Relaxed structures: Fm-3m SrS(100) on Fm-3m SnF3(100)

2 cells of SrS(100) on 1 of SnF3(100), with [010] along [011]; the film is strained by +1.9% and +1.9% in the plane and −0.4% along its normal. The learned potential PET-MAD placed the film on the substrate, for up to three pairs of terminations. DFT then relaxed up to 6 Å on each side of the interface, with the rest of the substrate held and the rest of the film rigid, and the same atoms of each slab alone.

The interface (30 F, 12 S, 10 Sn and 12 Sr atoms), relaxed in r2SCAN+rVV10:
64
Lattice="6.1395 0 0 0 6.1395 0 0 0 50.4" pbc="T T F"
F 6.086 0.199 7.133
Sn 3.082 2.627 8.816
F 1.417 4.397 8.753
F 4.707 4.386 8.789
Sn 6.131 5.793 8.962
F 1.4 1.028 9.425
F 4.718 1.019 9.463
F 0.011 5.295 10.884
F 3.069 3.047 10.959
Sn 0 0 12.988
F 1.667 1.667 12.988
F 4.472 1.667 12.988
Sn 3.07 3.07 12.988
F 1.667 4.472 12.988
F 4.472 4.472 12.988
F 3.07 3.07 14.971
F 0 0 15.346
Sn 0 0 17.329
F 1.402 1.402 17.329
F 4.737 1.402 17.329
Sn 3.07 3.07 17.329
F 1.402 4.737 17.329
F 4.737 4.737 17.329
F 0 0 19.313
F 3.07 3.07 19.688
Sn 0 0 21.671
F 1.667 1.667 21.671
F 4.472 1.667 21.671
Sn 3.07 3.07 21.671
F 1.667 4.472 21.671
F 4.472 4.472 21.671
F 3.036 3.054 23.629
F 0.622 0.282 24.03
F 3.038 5.684 24.556
Sn 4.484 4.048 25.282
F 0.94 4.14 25.769
Sn 1.456 6.072 25.798
F 2.171 1.779 25.971
F 5.444 6.073 26.104
F 3.13 4.837 26.758
Sr 1.618 3.141 28.034
S 1.356 0.127 28.325
Sr 4.511 0.078 28.33
S 4.759 3.039 28.264
S 1.59 3.13 31.201
Sr 4.655 3.12 31.214
S 4.605 0.045 31.278
Sr 1.537 0.056 31.294
S 1.562 0.053 34.236
Sr 4.632 0.053 34.236
Sr 1.562 3.123 34.236
S 4.632 3.123 34.236
Sr 1.562 0.053 37.235
S 4.632 0.053 37.235
S 1.562 3.123 37.235
Sr 4.632 3.123 37.235
S 1.565 0.055 40.225
Sr 4.638 0.057 40.239
Sr 1.569 3.126 40.239
S 4.635 3.125 40.225
Sr 1.564 0.053 43.158
S 4.634 0.054 43.207
S 1.564 3.124 43.207
Sr 4.634 3.123 43.158

The strained slab of Fm-3m SrS(100) alone (12 S and 12 Sr atoms), relaxed in r2SCAN+rVV10:
24
Lattice="6.1395 0 0 0 6.1395 0 0 0 28" pbc="T T F"
S 1.573 0.077 6.525
S 4.643 3.147 6.528
Sr 4.644 0.076 6.575
Sr 1.573 3.145 6.576
Sr 1.571 0.075 9.497
S 4.64 0.075 9.514
S 1.571 3.146 9.511
Sr 4.638 3.144 9.496
S 1.57 0.075 12.504
Sr 4.64 0.075 12.504
Sr 1.57 3.145 12.504
S 4.64 3.145 12.504
Sr 1.57 0.075 15.503
S 4.64 0.075 15.503
S 1.57 3.145 15.503
Sr 4.64 3.145 15.503
S 1.572 0.077 18.493
Sr 4.646 0.079 18.507
Sr 1.576 3.148 18.507
S 4.642 3.147 18.493
Sr 1.572 0.075 21.426
Sr 4.641 3.145 21.426
S 4.642 0.076 21.475
S 1.572 3.146 21.475
